Relaxed structures from a DFT study of an O vacancy holding one H in amorphous In-Ga-Zn oxide (In:Ga:Zn = 2:1:3)

They can include metastable forms and reference structures, such as a clean host or a free molecule. Learned potentials proposed many of the starting structures, and made any amorphous part.

A periodic cell (Ga12In24O90Zn36), relaxed in r2SCAN:
162
Lattice="12.7144 0 0 0 12.7144 0 0 0 12.7144" pbc="T T T"
O 1.754 3.202 0.09
Zn 10.131 10.984 0.119
O 12.072 11.232 0.343
Zn 7.774 9.12 0.589
O 11.814 1.472 0.675
Zn 12.549 9.284 0.665
O 9.086 12.685 0.658
Zn 5.283 11.175 0.873
O 5.903 0.261 0.974
Zn 9.891 1.822 0.996
In 3.473 4.167 1.048
O 2.268 5.898 1.114
Zn 10.111 7.386 1.073
Zn 4.666 7.381 1.213
O 1.662 9.454 1.177
O 1.853 0.475 1.252
Zn 0.186 2.972 1.287
O 11.64 4.52 1.308
Ga 0.366 5.883 1.347
O 9.645 9.371 1.26
Ga 0.07 12.677 1.263
O 6.602 7.792 1.42
In 7.165 5.754 1.549
O 12.055 7.525 1.462
O 7.073 10.581 1.702
O 5.074 5.505 1.87
O 9.089 6.052 2.18
In 7.553 12.61 2.244
O 4.228 10.44 2.399
Zn 2.429 1.552 2.839
O 9.724 2.273 2.881
O 3.595 3.373 2.968
In 2.588 9.168 2.959
O 12.208 12.481 2.997
O 6.903 1.738 3.051
O 0.951 2.826 3.06
In 10.485 4.445 3.066
In 6.151 9.22 3.115
O 0.446 5.685 3.247
O 4.433 7.905 3.177
In 9.451 9.939 3.382
Zn 12.293 7.651 3.487
Zn 10.595 0.686 3.595
Ga 4.913 6.14 3.647
O 9.078 12.001 3.668
O 3.903 0.889 3.807
Zn 5.138 2.338 3.895
In 2.072 4.595 3.864
O 8.002 8.562 3.881
Ga 8.068 2.609 4.12
O 11.248 9.246 4.113
O 10.785 6.354 4.187
O 1.38 8.086 4.192
In 4.035 11.654 4.166
O 6.605 5.974 4.282
O 6.099 10.919 4.337
O 8.753 4.342 4.381
In 8.656 6.625 4.391
O 2.113 10.762 4.463
Zn 0.068 2.49 4.752
O 3.637 5.619 4.797
In 0.325 11.889 4.806
O 11.307 3.612 4.908
O 1.216 1.069 5.299
O 6.266 3.018 5.38
O 11.194 0.189 5.46
O 8.76 1.764 5.636
In 12.082 5.573 5.632
O 1.101 4.346 5.76
In 1.611 9.046 6.005
In 9.168 12.269 5.965
Zn 6.407 4.906 6.056
O 9.176 10.154 6.098
Ga 6.21 11.121 6.137
In 10.959 8.862 6.163
In 9.635 3.615 6.331
Zn 3.923 6.856 6.258
O 12.683 10.442 6.32
O 4.438 11.665 6.255
O 9.309 7.342 6.355
O 3.655 8.771 6.412
O 12.648 7.439 6.521
Zn 6.805 1.676 6.699
O 7.221 12.486 6.684
Ga 1.803 1.575 6.954
Zn 11.481 0.982 7.191
O 8.058 4.746 7.187
O 5.481 6.195 7.187
O 6.322 9.607 7.237
O 2.995 2.944 7.293
Ga 2.033 4.483 7.348
O 10.945 5.047 7.342
In 8.168 8.751 7.33
O 2.694 6.171 7.699
Ga 3.994 12.418 7.845
O 2.221 0.065 7.93
Ga 4.579 9.371 7.899
O 0.251 1.883 7.954
O 10.412 2.531 7.984
O 9.931 12.585 7.973
Zn 9.423 6.031 8.094
O 1.325 9.112 8.225
Ga 12.617 10.296 8.192
O 5.023 1.137 8.322
O 10.963 9.445 8.284
O 7.634 2.018 8.545
In 0.652 6.931 8.511
Zn 11.833 3.709 8.653
O 0.816 4.728 8.749
Zn 7.219 3.99 8.779
Ga 9.309 1.395 8.884
O 4.342 10.948 8.879
In 4.466 6.054 9.047
Zn 3.972 2.641 9.078
O 8.706 7.676 9.102
O 4.267 8.286 9.343
Zn 1.014 0.715 9.407
O 5.364 3.996 9.379
O 12.416 11.648 9.362
Zn 6.409 0.823 9.579
Zn 10.434 11.649 9.619
O 11.6 6.831 9.662
Zn 2.467 9.067 9.846
O 8.601 4.771 9.992
O 2.335 2.298 10.104
In 10.445 8.512 10.166
O 7.335 12.071 10.328
O 1.699 7.369 10.356
O 9.997 0.817 10.525
O 5.808 6.49 10.611
O 11.996 3.429 10.659
Zn 7.644 10.336 10.712
Zn 4.077 11.473 10.72
In 1.383 4.095 10.788
O 3.317 5.087 10.849
In 7.882 6.565 10.892
O 9.66 10.416 10.919
O 2.236 10.597 11.007
Zn 5.304 8.384 11.143
Zn 0.342 11.107 11.23
O 0.555 0.477 11.271
Zn 5.326 4.59 11.33
Zn 12.706 7.346 11.28
O 4.2 0.543 11.438
Zn 11.607 1.635 11.379
O 7.007 1.846 11.361
O 12.128 9.151 11.427
Zn 8.04 3.513 11.497
O 7.326 8.67 11.46
Zn 8.358 0.392 11.631
In 10.873 4.827 11.869
Zn 2.595 6.545 11.91
O 9.819 6.75 11.927
In 2.344 1.295 12.042
O 4.891 10.26 11.975
O 0.198 5.639 12.097
Ga 5.513 1.468 12.408
O 9.667 3.199 12.409
O 7.111 5.011 12.369
O 3.821 7.915 12.391
O 4.779 3.131 12.582
Zn 3.009 9.713 12.601

A periodic cell (Ga12HIn24O89Zn36, charge +1), relaxed in r2SCAN:
162
Lattice="12.7144 0 0 0 12.7144 0 0 0 12.7144" pbc="T T T"
O 1.769 3.27 0.137
O 9.519 3.549 0.099
Zn 10.118 11.007 0.097
O 12.088 11.236 0.321
O 9.093 0.026 0.595
Zn 7.696 9.159 0.592
Zn 12.63 9.299 0.627
O 11.83 1.513 0.668
Zn 9.885 1.85 0.9
Zn 10.141 7.488 1.047
Zn 5.197 11.206 1.04
O 5.755 0.301 1.115
In 3.49 4.201 1.125
O 2.387 6.021 1.095
O 1.765 9.294 1.116
Zn 4.505 7.383 1.236
O 9.613 9.422 1.221
Ga 0.089 12.688 1.24
O 1.868 0.489 1.271
In 7.115 5.918 1.31
Zn 0.252 2.967 1.379
O 11.824 4.61 1.386
Ga 0.5 6.007 1.508
O 12.087 7.58 1.515
O 6.454 7.89 1.466
O 7.117 10.633 1.77
O 5.148 5.479 1.944
O 9.01 6.122 2.063
In 7.53 0.019 2.155
O 4.244 10.483 2.599
O 9.79 2.328 2.83
Zn 2.473 1.399 2.943
O 3.628 3.239 2.954
In 10.443 4.519 2.968
In 2.543 9.283 3.004
O 12.247 12.435 2.977
O 6.912 1.848 3.062
O 0.99 2.717 3.129
O 4.31 7.882 3.183
In 6.065 9.236 3.159
In 9.191 10.15 3.282
O 0.678 5.653 3.371
Zn 10.665 0.7 3.479
Zn 12.007 7.982 3.498
O 9.043 12.236 3.575
Ga 4.975 6.188 3.683
O 7.957 8.598 3.791
Zn 5.142 2.271 3.919
Ga 8.244 2.649 3.953
In 2.188 4.394 3.988
O 3.9 0.801 4.058
O 10.788 6.435 4.05
O 1.094 8.342 4.061
O 10.904 9.427 4.204
O 8.694 4.434 4.3
In 8.655 6.719 4.283
O 6.2 10.895 4.449
In 4.168 11.576 4.513
O 6.56 6.234 4.587
O 2.147 10.805 4.619
Zn 12.688 2.498 4.774
O 11.267 3.722 4.823
O 3.771 5.496 4.847
In 0.312 11.918 4.84
O 1.16 1.084 5.333
O 11.174 0.371 5.414
In 12.253 5.647 5.393
O 5.96 3.039 5.512
O 8.665 1.966 5.635
O 1.106 4.199 5.804
O 8.724 10.542 5.859
In 9.123 12.583 5.927
Zn 6.299 4.832 6.01
In 1.458 9.033 5.985
Zn 3.889 6.794 6.248
In 10.359 9.266 6.208
Ga 6.795 10.781 6.184
In 9.603 3.877 6.304
O 9.207 7.452 6.322
O 12.502 10.487 6.292
O 3.499 8.63 6.436
O 0.163 7.328 6.482
Zn 6.768 1.741 6.599
O 4.648 11.183 6.551
O 7.137 12.523 6.848
Ga 1.813 1.526 6.964
O 6.406 9.209 7.133
Zn 11.48 1.112 7.175
O 7.949 4.967 7.162
O 11.094 5.135 7.187
O 5.56 6.294 7.324
O 3.01 2.869 7.354
Ga 1.978 4.359 7.412
In 7.39 7.342 7.379
O 2.744 6.017 7.676
Ga 4.633 9.378 7.726
O 9.924 0.047 7.949
O 10.39 2.708 7.926
Ga 3.928 12.194 7.896
O 2.176 12.691 7.899
O 0.273 1.898 8.011
Zn 10.165 6.494 8.083
Ga 12.527 10.356 8.149
O 1.239 9.193 8.21
O 10.801 9.612 8.247
O 4.922 0.928 8.398
In 0.768 6.963 8.436
O 7.601 2.069 8.498
Zn 11.853 3.748 8.659
Zn 7.272 4.021 8.763
O 0.816 4.754 8.827
Zn 6.643 0.303 8.887
Ga 9.32 1.584 8.892
O 4.055 10.702 9.003
Zn 4.031 2.515 9.077
In 4.296 6.04 9.101
O 8.746 7.47 9.094
O 5.354 4.104 9.349
O 4.423 8.143 9.29
Zn 1.04 0.682 9.415
O 12.345 11.663 9.392
O 11.59 7.015 9.45
H 6.391 9.595 9.644
Zn 10.341 11.756 9.581
Zn 2.556 9.177 9.702
O 8.57 4.611 10.101
In 10.428 8.653 10.142
O 2.382 2.359 10.153
O 7.496 12.096 10.229
O 1.754 7.439 10.276
Zn 7.665 10.208 10.368
O 10.026 0.978 10.516
O 11.983 3.45 10.721
In 1.392 4.122 10.846
Zn 4.031 11.499 10.792
O 3.39 5.157 10.876
In 8.168 6.502 10.908
O 9.596 10.459 10.884
Zn 5.467 8.733 11.011
O 2.222 10.555 11.058
Zn 12.711 7.358 11.177
Zn 0.357 11.1 11.208
O 0.634 0.481 11.284
Zn 5.192 4.298 11.291
Zn 11.716 1.6 11.35
O 12.102 9.138 11.414
O 4.194 0.545 11.457
Zn 8.341 0.437 11.551
Zn 8.005 3.577 11.646
O 7.435 8.396 11.555
O 7.095 1.924 11.667
Zn 2.594 6.648 11.883
O 10.025 6.723 11.932
In 2.396 1.362 12.094
In 11.008 4.805 12.055
O 6.786 5.269 12.084
O 0.313 5.719 12.084
O 4.894 10.344 12.096
O 4.079 7.838 12.192
Ga 5.525 1.41 12.42
Zn 3.082 9.581 12.531
O 4.663 3.035 12.627

A periodic cell (Ga12HIn24O89Zn36, charge +1), relaxed in HSE06:
162
Lattice="12.7144 0 0 0 12.7144 0 0 0 12.7144" pbc="T T T"
O 1.775 3.259 0.136
O 9.566 3.539 0.051
Zn 10.092 11 0.096
O 12.049 11.238 0.336
O 9.076 0.043 0.553
Zn 7.675 9.16 0.582
Zn 12.628 9.302 0.629
O 11.84 1.516 0.677
Zn 9.905 1.86 0.899
Zn 10.149 7.48 1.036
O 5.788 0.321 1.128
In 3.473 4.212 1.113
O 2.379 6.022 1.085
Zn 5.17 11.249 1.06
O 1.746 9.362 1.152
O 9.59 9.408 1.213
O 1.836 0.482 1.264
Zn 4.454 7.395 1.252
Ga 0.067 12.679 1.25
Zn 0.261 2.968 1.386
O 11.848 4.634 1.389
In 7.092 5.951 1.35
Ga 0.52 6.028 1.528
O 12.092 7.582 1.532
O 6.419 7.911 1.452
O 7.121 10.643 1.78
O 5.113 5.516 1.915
In 7.555 0.027 2.13
O 9.005 6.13 2.061
O 4.225 10.503 2.607
O 9.847 2.338 2.818
Zn 2.49 1.404 2.907
O 3.632 3.258 2.932
O 6.968 1.862 3.032
In 10.495 4.542 2.99
In 2.529 9.322 3.023
O 12.257 12.407 2.987
O 1.009 2.716 3.133
In 6.045 9.248 3.149
O 4.297 7.912 3.208
In 9.146 10.137 3.239
O 0.704 5.652 3.386
Zn 10.671 0.676 3.482
Zn 11.998 7.999 3.522
O 9.045 12.215 3.546
Ga 4.955 6.204 3.657
O 7.932 8.592 3.778
Zn 5.171 2.268 3.869
Ga 8.303 2.659 3.912
O 3.925 0.799 3.997
In 2.205 4.381 3.988
O 10.808 6.429 4.081
O 1.073 8.411 4.083
O 10.814 9.394 4.207
O 8.749 4.433 4.287
In 8.665 6.727 4.261
O 6.591 6.168 4.441
O 6.152 10.858 4.464
In 4.165 11.601 4.526
O 2.171 10.806 4.67
Zn 0.027 2.496 4.79
O 11.314 3.727 4.827
O 3.755 5.52 4.814
In 0.316 11.91 4.843
O 11.171 0.365 5.4
O 1.176 1.048 5.352
In 12.307 5.626 5.397
O 5.961 3.042 5.469
O 8.718 1.967 5.588
O 1.161 4.151 5.815
Zn 6.364 4.834 5.927
O 8.642 10.571 5.873
In 9.118 12.573 5.905
In 1.467 9.045 6.021
In 10.219 9.273 6.178
O 12.467 10.484 6.25
Ga 6.699 10.806 6.212
In 9.643 3.894 6.283
Zn 3.866 6.755 6.258
O 9.145 7.441 6.31
Zn 6.876 1.802 6.516
O 0.359 7.227 6.466
O 3.473 8.572 6.622
O 4.673 11.245 6.554
O 7.114 12.57 6.793
Ga 1.823 1.46 6.988
O 7.979 4.928 7.131
Zn 11.467 1.128 7.153
O 11.116 5.16 7.173
O 5.603 6.242 7.222
O 6.412 9.221 7.196
O 3.037 2.774 7.404
Ga 2.02 4.284 7.433
In 7.371 7.341 7.423
O 2.822 5.915 7.716
O 9.923 0.083 7.896
O 10.397 2.736 7.911
Ga 4.69 9.159 7.908
O 2.139 12.614 7.921
O 0.278 1.873 7.997
Ga 3.861 12.032 7.953
Zn 10.169 6.504 8.073
Ga 12.389 10.384 8.095
O 1.092 9.22 8.196
O 10.705 9.584 8.19
O 7.593 2.075 8.437
In 0.83 6.928 8.431
Zn 11.861 3.762 8.665
Zn 7.284 4.015 8.739
Zn 6.69 0.27 8.786
O 4.829 0.628 8.78
O 0.847 4.733 8.824
Ga 9.312 1.601 8.854
O 3.898 10.478 9.025
Zn 4.038 2.383 9.138
In 4.397 5.919 9.069
O 8.751 7.461 9.097
O 4.893 7.901 9.345
Zn 0.954 0.619 9.395
O 5.369 4.021 9.372
O 11.626 7.042 9.414
O 12.22 11.645 9.386
Zn 10.155 11.799 9.587
Zn 2.279 9.385 9.716
H 6.242 9.959 9.774
O 7.893 12.165 9.972
O 8.52 4.634 10.102
In 10.456 8.654 10.12
O 2.371 2.345 10.185
O 1.809 7.53 10.219
Zn 7.675 10.264 10.369
O 10.035 1.076 10.49
O 12.004 3.495 10.723
In 1.418 4.113 10.85
Zn 4.041 11.538 10.783
O 3.409 5.159 10.876
In 8.17 6.515 10.919
O 9.597 10.39 10.914
Zn 0.029 7.362 11.128
Zn 5.463 8.718 11.095
O 2.163 10.704 11.114
Zn 0.251 11.141 11.21
O 0.57 0.497 11.263
Zn 5.228 4.318 11.313
Zn 11.697 1.656 11.35
O 12.123 9.131 11.409
Zn 8.349 0.511 11.502
O 7.425 8.404 11.533
O 4.152 0.541 11.595
O 7.06 1.932 11.646
Zn 8.014 3.587 11.66
Zn 2.621 6.666 11.832
O 10.039 6.714 11.919
O 0.348 5.738 12.05
In 2.328 1.331 12.09
In 11.041 4.826 12.062
O 6.819 5.294 12.125
O 4.87 10.392 12.108
O 4.001 7.919 12.24
Ga 5.504 1.449 12.464
Zn 3.041 9.666 12.542
O 4.721 3.095 12.677

A periodic cell (Ga12HIn24O89Zn36, charge +1), relaxed in r2SCAN:
162
Lattice="12.7144 0 0 0 12.7144 0 0 0 12.7144" pbc="T T T"
H 4.547 5.5 0.024
O 1.778 3.325 0.107
Zn 10.126 11.037 0.085
O 12.08 11.285 0.281
O 9.092 0.041 0.539
Zn 7.694 9.152 0.572
Zn 12.555 9.332 0.642
O 11.844 1.527 0.656
Zn 9.904 1.861 0.887
O 5.829 0.308 0.972
Zn 5.181 11.245 1.006
In 3.581 4.227 1.115
Zn 10.121 7.499 1.107
O 1.908 0.544 1.249
O 2.318 6.008 1.206
Zn 4.477 7.145 1.23
O 6.427 7.816 1.237
O 9.584 9.444 1.18
O 1.646 9.547 1.213
Ga 0.138 12.711 1.205
Zn 0.281 2.988 1.347
In 7.167 5.849 1.299
O 11.784 4.598 1.385
Ga 0.446 5.995 1.535
O 12.068 7.6 1.537
O 7.057 10.64 1.69
In 7.547 0.004 2.101
O 9.043 6.083 2.081
O 5.406 5.33 2.24
O 4.253 10.472 2.563
O 9.787 2.326 2.82
Zn 2.479 1.456 2.936
O 12.29 12.454 2.946
O 3.602 3.28 2.954
In 10.459 4.512 3.014
In 6.057 9.214 3.036
In 2.567 9.263 3.007
O 6.904 1.802 3.053
O 0.983 2.766 3.123
O 4.374 7.835 3.144
Zn 10.692 0.697 3.449
O 0.559 5.672 3.413
In 9.225 10.122 3.354
Zn 12.089 7.913 3.546
O 7.963 8.529 3.538
O 9.065 12.216 3.52
Ga 5.081 6.209 3.819
Zn 5.136 2.307 3.889
Ga 8.225 2.621 3.946
In 2.164 4.499 3.948
O 3.928 0.797 4.003
O 10.769 6.42 4.089
O 1.199 8.257 4.114
O 10.961 9.373 4.215
O 8.655 4.412 4.307
In 8.642 6.713 4.279
O 6.215 10.782 4.442
In 4.204 11.571 4.472
O 2.183 10.792 4.601
Zn 0.011 2.544 4.784
In 0.362 11.93 4.803
O 11.247 3.707 4.875
O 3.77 5.528 4.882
O 6.58 6.38 4.866
O 1.181 1.105 5.337
O 11.186 0.336 5.379
O 5.971 3.037 5.5
In 12.166 5.65 5.495
O 8.638 1.923 5.626
O 1.091 4.251 5.79
O 8.767 10.484 5.767
In 9.142 12.544 5.89
In 1.498 9.039 6.008
Zn 6.287 4.8 6.084
O 9.111 7.495 6.214
In 10.413 9.148 6.223
Ga 6.824 10.732 6.174
In 9.564 3.838 6.302
Zn 3.891 6.823 6.277
O 12.588 10.52 6.28
O 0.037 7.403 6.506
O 3.551 8.663 6.494
O 4.674 11.208 6.502
Zn 6.703 1.693 6.607
O 7.178 12.469 6.849
Ga 1.852 1.544 6.965
Zn 11.524 1.054 7.134
O 7.938 4.93 7.222
O 3.022 2.918 7.346
O 10.997 5.119 7.27
In 7.396 7.315 7.32
O 6.479 9.271 7.32
Ga 1.986 4.404 7.386
O 5.537 6.301 7.411
O 2.693 6.084 7.668
Ga 4.664 9.435 7.771
Ga 4.038 12.268 7.848
O 2.277 0.015 7.913
O 10.417 2.641 7.872
O 9.944 12.702 7.918
O 0.292 1.866 8.001
Ga 12.592 10.389 8.126
O 5.031 1.056 8.225
O 1.265 9.179 8.216
O 10.868 9.629 8.226
In 0.648 6.946 8.448
O 7.64 2.047 8.511
Zn 11.886 3.656 8.614
Zn 9.956 5.947 8.626
Ga 9.358 1.534 8.845
Zn 7.252 3.99 8.816
O 0.779 4.744 8.775
Zn 6.67 0.282 8.859
O 4.314 10.829 8.993
Zn 4.067 2.554 9.073
In 4.25 6.072 9.104
O 8.715 7.495 9.108
Zn 1.137 0.719 9.436
O 4.435 8.209 9.39
O 12.407 11.69 9.37
O 5.383 4.131 9.457
O 11.517 6.904 9.571
Zn 10.423 11.735 9.553
Zn 2.516 9.077 9.749
O 8.742 4.759 9.972
O 2.392 2.358 10.109
In 10.447 8.659 10.067
O 1.674 7.394 10.269
O 7.294 12.024 10.304
O 10.037 0.927 10.482
Zn 7.661 10.262 10.575
O 11.96 3.447 10.7
O 3.238 5.165 10.72
In 1.345 4.097 10.799
Zn 3.998 11.476 10.771
In 8.11 6.606 10.918
O 9.629 10.473 10.854
O 2.213 10.53 10.993
Zn 12.675 7.372 11.234
Zn 5.232 8.624 11.213
Zn 0.369 11.137 11.201
O 0.691 0.508 11.301
O 4.215 0.54 11.306
Zn 11.74 1.589 11.346
Zn 5.059 4.412 11.396
O 7.226 8.595 11.354
O 12.084 9.157 11.404
Zn 8.343 0.445 11.492
O 7.128 1.956 11.505
Zn 8.061 3.609 11.51
Zn 2.498 6.548 11.919
O 6.924 5.251 12.024
O 9.926 6.756 11.986
In 2.496 1.44 12.094
In 10.987 4.834 12.05
O 0.286 5.727 12.117
O 4.822 10.333 12.103
Ga 5.568 1.385 12.259
O 3.808 7.892 12.329
O 4.551 2.887 12.541
Zn 2.956 9.67 12.603
O 9.527 3.511 12.711

A periodic cell (Ga12HIn24O89Zn36, charge +1), relaxed in HSE06:
162
Lattice="12.7144 0 0 0 12.7144 0 0 0 12.7144" pbc="T T T"
H 4.532 5.483 0.014
O 1.779 3.314 0.093
Zn 10.136 11.025 0.066
O 12.086 11.284 0.279
O 9.093 0.037 0.526
Zn 7.676 9.163 0.571
Zn 12.568 9.325 0.638
O 11.857 1.521 0.655
Zn 9.921 1.849 0.9
O 5.863 0.306 0.958
Zn 5.189 11.255 1.008
In 3.567 4.223 1.095
Zn 10.128 7.485 1.104
O 1.899 0.55 1.237
O 2.306 5.991 1.213
O 6.412 7.842 1.248
O 9.575 9.437 1.167
O 1.652 9.546 1.221
Ga 0.137 12.705 1.211
Zn 0.289 2.985 1.347
In 7.151 5.89 1.305
Zn 4.456 7.157 1.257
O 11.783 4.598 1.416
Ga 0.443 6.001 1.557
O 12.065 7.6 1.554
O 7.071 10.646 1.713
In 7.562 0.01 2.089
O 9.02 6.087 2.099
O 5.385 5.384 2.221
O 4.255 10.485 2.559
O 9.815 2.314 2.827
Zn 2.503 1.472 2.907
O 3.615 3.312 2.942
In 10.463 4.523 3.036
In 6.047 9.229 3.044
In 2.561 9.305 3.015
O 12.307 12.444 2.954
O 6.932 1.796 3.054
O 1.014 2.784 3.114
O 4.366 7.867 3.164
In 9.198 10.116 3.303
O 0.573 5.685 3.429
Zn 10.69 0.658 3.468
O 7.948 8.535 3.547
O 9.059 12.192 3.504
Zn 12.069 7.931 3.566
Ga 5.069 6.232 3.813
Zn 5.152 2.314 3.885
Ga 8.26 2.608 3.936
In 2.18 4.518 3.939
O 3.942 0.806 3.976
O 10.763 6.417 4.115
O 1.172 8.325 4.105
O 10.893 9.367 4.231
O 8.67 4.398 4.307
In 8.635 6.721 4.278
O 6.185 10.775 4.452
In 4.206 11.592 4.465
O 2.21 10.815 4.588
Zn 0.049 2.573 4.769
O 6.581 6.366 4.834
In 0.387 11.93 4.801
O 11.259 3.71 4.874
O 3.761 5.559 4.871
O 1.165 1.1 5.344
O 11.17 0.295 5.387
O 5.961 3.04 5.509
In 12.183 5.637 5.494
O 8.655 1.919 5.618
O 1.113 4.238 5.777
O 8.705 10.513 5.791
In 9.128 12.543 5.9
In 1.507 9.016 6.015
Zn 6.335 4.807 6.056
O 9.063 7.505 6.215
In 10.295 9.185 6.205
Ga 6.761 10.764 6.191
In 9.578 3.84 6.296
Zn 3.905 6.815 6.302
O 12.648 10.522 6.26
O 0.172 7.315 6.502
O 3.546 8.658 6.525
O 4.684 11.236 6.496
Zn 6.73 1.712 6.599
O 7.166 12.494 6.847
Ga 1.844 1.538 6.962
Zn 11.512 1.051 7.121
O 7.957 4.915 7.213
O 3.011 2.905 7.347
O 10.995 5.121 7.26
O 6.464 9.291 7.349
Ga 1.994 4.398 7.377
O 5.566 6.319 7.426
In 7.384 7.347 7.351
O 2.733 6.048 7.689
Ga 4.655 9.402 7.811
O 2.272 0.014 7.902
O 10.418 2.645 7.863
Ga 4.027 12.257 7.853
O 9.928 12.713 7.916
O 0.284 1.856 7.991
Ga 12.588 10.379 8.091
O 1.243 9.16 8.22
O 10.867 9.615 8.159
O 5.009 1.028 8.278
O 7.641 2.055 8.508
In 0.666 6.927 8.46
Zn 11.897 3.648 8.608
Zn 9.946 5.946 8.617
Ga 9.357 1.547 8.835
Zn 7.254 4.001 8.812
O 0.789 4.736 8.767
Zn 6.678 0.29 8.855
O 4.267 10.808 8.988
Zn 4.062 2.553 9.064
In 4.267 6.058 9.112
O 8.715 7.51 9.119
Zn 1.146 0.726 9.423
O 4.437 8.185 9.412
O 12.393 11.651 9.36
O 5.382 4.147 9.459
O 11.51 6.924 9.541
Zn 10.428 11.771 9.558
Zn 2.487 9.069 9.755
O 8.721 4.774 9.971
In 10.473 8.686 10.009
O 2.392 2.356 10.114
O 1.649 7.387 10.282
O 7.297 12.019 10.3
O 10.03 0.939 10.471
Zn 7.682 10.253 10.548
O 11.975 3.452 10.701
O 3.228 5.162 10.71
In 1.353 4.091 10.792
O 9.641 10.466 10.819
Zn 4 11.458 10.778
In 8.146 6.61 10.931
O 2.209 10.515 11.006
Zn 12.635 7.343 11.224
Zn 5.236 8.61 11.24
Zn 0.372 11.137 11.191
O 0.685 0.505 11.277
Zn 11.741 1.596 11.345
O 4.193 0.515 11.354
Zn 5.059 4.397 11.399
O 7.236 8.592 11.354
O 12.056 9.135 11.413
Zn 8.328 0.461 11.485
O 7.113 1.972 11.506
Zn 8.062 3.626 11.537
Zn 2.498 6.538 11.918
O 6.946 5.282 12.044
O 9.943 6.699 12.009
In 2.477 1.43 12.084
In 11.009 4.807 12.078
O 0.278 5.714 12.128
O 4.822 10.325 12.114
Ga 5.559 1.385 12.261
O 3.804 7.88 12.343
O 4.55 2.882 12.544
Zn 2.958 9.658 12.608
O 9.558 3.478 12.687

A periodic cell (Ga12HIn24O89Zn36, charge +1), relaxed in r2SCAN:
162
Lattice="12.7144 0 0 0 12.7144 0 0 0 12.7144" pbc="T T T"
O 9.634 3.45 0.024
O 1.801 3.243 0.137
Zn 10.15 11.034 0.124
O 12.111 11.214 0.355
O 9.088 0.013 0.59
Zn 7.698 9.148 0.58
O 11.861 1.493 0.694
Zn 12.619 9.277 0.658
Zn 9.921 1.813 0.947
O 5.737 0.309 1.139
In 3.521 4.202 1.147
In 7.252 5.716 1.097
O 2.354 5.978 1.109
Zn 10.12 7.46 1.092
O 1.761 9.258 1.137
Zn 5.184 11.214 1.056
O 9.597 9.422 1.195
O 1.89 0.448 1.29
Zn 4.64 7.328 1.256
Ga 0.107 12.67 1.269
Zn 0.266 2.973 1.381
O 11.822 4.6 1.39
O 6.591 7.779 1.388
Ga 0.485 5.986 1.528
O 12.077 7.566 1.535
O 7.081 10.626 1.744
O 5.185 5.465 1.945
O 9.093 6.11 2.148
In 7.533 0.008 2.155
O 4.253 10.454 2.599
O 9.794 2.325 2.858
Zn 2.493 1.386 2.962
O 3.646 3.213 2.965
In 10.472 4.533 3.015
In 2.584 9.22 3.008
O 12.235 12.413 2.992
O 6.926 1.821 3.087
O 1.016 2.712 3.127
In 6.114 9.203 3.13
O 4.4 7.861 3.18
In 9.248 10.136 3.284
O 0.665 5.627 3.387
Zn 10.668 0.698 3.507
Zn 12.046 7.939 3.531
O 9.046 12.212 3.569
Ga 5.061 6.147 3.687
O 7.999 8.601 3.786
Zn 5.154 2.253 3.937
Ga 8.242 2.641 3.988
In 2.214 4.405 3.987
O 3.921 0.768 4.075
O 10.825 6.436 4.14
O 1.149 8.275 4.079
O 10.96 9.425 4.205
In 8.669 6.705 4.269
O 8.705 4.417 4.359
O 6.2 10.812 4.487
In 4.178 11.534 4.51
O 2.152 10.764 4.615
O 6.59 6.261 4.683
Zn 12.712 2.493 4.763
O 3.81 5.496 4.839
In 0.31 11.87 4.837
O 11.283 3.697 4.86
O 1.149 1.046 5.315
O 11.167 0.319 5.425
In 12.275 5.625 5.446
O 5.991 3.037 5.516
O 8.657 1.941 5.667
O 1.143 4.208 5.809
O 8.762 10.52 5.865
In 9.118 12.571 5.933
In 1.503 9.003 5.991
Zn 6.335 4.818 6.065
In 10.406 9.255 6.216
Ga 6.848 10.727 6.199
In 9.592 3.869 6.336
Zn 3.934 6.774 6.258
O 12.52 10.441 6.3
O 9.23 7.451 6.351
O 3.549 8.613 6.446
O 0.193 7.319 6.521
Zn 6.715 1.717 6.643
O 4.615 11.138 6.55
Ga 1.793 1.494 6.946
O 7.139 12.476 6.863
Zn 11.473 1.097 7.16
O 11.09 5.121 7.218
O 2.995 2.831 7.303
O 7.953 4.929 7.256
O 6.482 9.269 7.329
Ga 2.034 4.361 7.411
O 5.59 6.325 7.363
In 7.42 7.332 7.398
O 2.802 6.016 7.711
Ga 4.643 9.434 7.724
O 10.392 2.692 7.944
Ga 3.958 12.215 7.873
O 2.198 12.678 7.902
O 9.922 0.02 7.958
O 0.263 1.871 7.998
Zn 10.207 6.535 8.082
O 1.303 9.189 8.214
Ga 12.565 10.316 8.156
O 4.979 0.957 8.271
O 10.834 9.587 8.277
O 7.604 2.01 8.541
In 0.824 6.941 8.463
Zn 11.876 3.733 8.639
Zn 7.213 3.954 8.834
O 0.836 4.734 8.802
Zn 6.654 0.238 8.854
Ga 9.333 1.562 8.899
Zn 3.981 2.451 9.011
In 4.378 6.077 9.146
O 8.758 7.47 9.136
O 4.235 10.807 9.051
O 5.247 3.981 9.204
O 4.432 8.257 9.308
Zn 1.042 0.676 9.419
O 12.409 11.647 9.374
O 11.628 7.006 9.461
Zn 10.432 11.739 9.563
Zn 2.573 9.191 9.72
O 2.349 2.287 10.133
In 10.443 8.62 10.188
O 8.263 4.616 10.318
O 1.79 7.459 10.307
O 7.286 12.068 10.353
O 10.018 0.923 10.517
Zn 7.732 10.332 10.632
O 11.974 3.447 10.708
In 1.37 4.076 10.829
O 3.27 5.107 10.829
Zn 4.027 11.568 10.818
O 5.834 6.136 10.88
In 8.022 6.579 10.916
O 9.687 10.498 10.903
Zn 5.309 8.776 11.015
Zn 5.034 4.15 11.102
O 2.241 10.576 11.055
Zn 0.032 7.37 11.186
Zn 0.357 11.089 11.223
O 0.592 0.462 11.296
Zn 11.685 1.617 11.38
O 7.281 8.669 11.373
O 12.136 9.145 11.425
Zn 8.339 0.492 11.541
O 4.199 0.61 11.481
H 5.299 6.633 11.539
O 7.119 1.961 11.733
Zn 2.562 6.589 11.916
O 9.946 6.805 11.901
Zn 7.906 3.685 11.978
In 10.994 4.844 12.043
In 2.352 1.325 12.104
O 0.281 5.718 12.077
O 4.845 10.352 12.107
O 4.068 7.778 12.25
Ga 5.538 1.441 12.459
Zn 3.047 9.58 12.551
O 4.79 3.134 12.651
